Relaxed surfaces of Hg3I2As4O12 (C2/c)

Miller indices refer to the conventional cell with roughly a = 8.5 Å, b = 4.8 Å, c = 34.0 Å, beta = 99.6°. A slab's termination, or an adsorbate's site, needn't be the most stable one. Unless it was free, the lattice is the bulk crystal's, which may come from another functional.

A (001) slab (8 As, 6 Hg, 4 I and 24 O atoms), relaxed in r2SCAN+rVV10:
42
Lattice="4.8363 0 0 -2.4182 4.2185 0 0 0 44.9762" pbc="T T F"
I 3.917 0.63 7.125
Hg 2.125 0.63 8.996
O 0.641 0.63 10.542
O 3.378 2.239 10.557
O 0.96 3.239 10.557
As 0.037 2.053 11.579
As 2.456 3.426 11.579
O 4.298 0.63 12.572
O 1.541 2.225 12.618
O -0.878 3.254 12.618
Hg 2.419 0.632 14.083
O 3.297 2.229 15.549
O 0.879 3.259 15.548
O 0.54 0.635 15.594
As -0.036 2.057 16.588
As 2.382 3.431 16.587
O 4.198 0.634 17.625
O 1.459 2.245 17.609
O -0.959 3.243 17.611
Hg 2.707 0.638 19.168
I 0.911 0.699 21.04
I 3.329 1.281 23.936
Hg 0.289 1.342 25.808
O 1.78 1.346 27.351
O -0.959 2.955 27.365
O 1.459 3.953 27.367
As 2.382 2.767 28.389
As -0.036 4.141 28.389
O 2.959 1.345 29.382
O 0.879 2.939 29.428
O -1.539 3.969 29.427
Hg 0.001 1.347 30.893
O 1.88 1.35 32.404
O -0.878 2.945 32.358
O 1.541 3.973 32.358
As 2.456 2.772 33.397
As 0.037 4.146 33.397
O 3.059 1.35 34.434
O 0.96 2.959 34.419
O -1.458 3.959 34.419
Hg -0.293 1.35 35.98
I 1.499 1.35 37.851
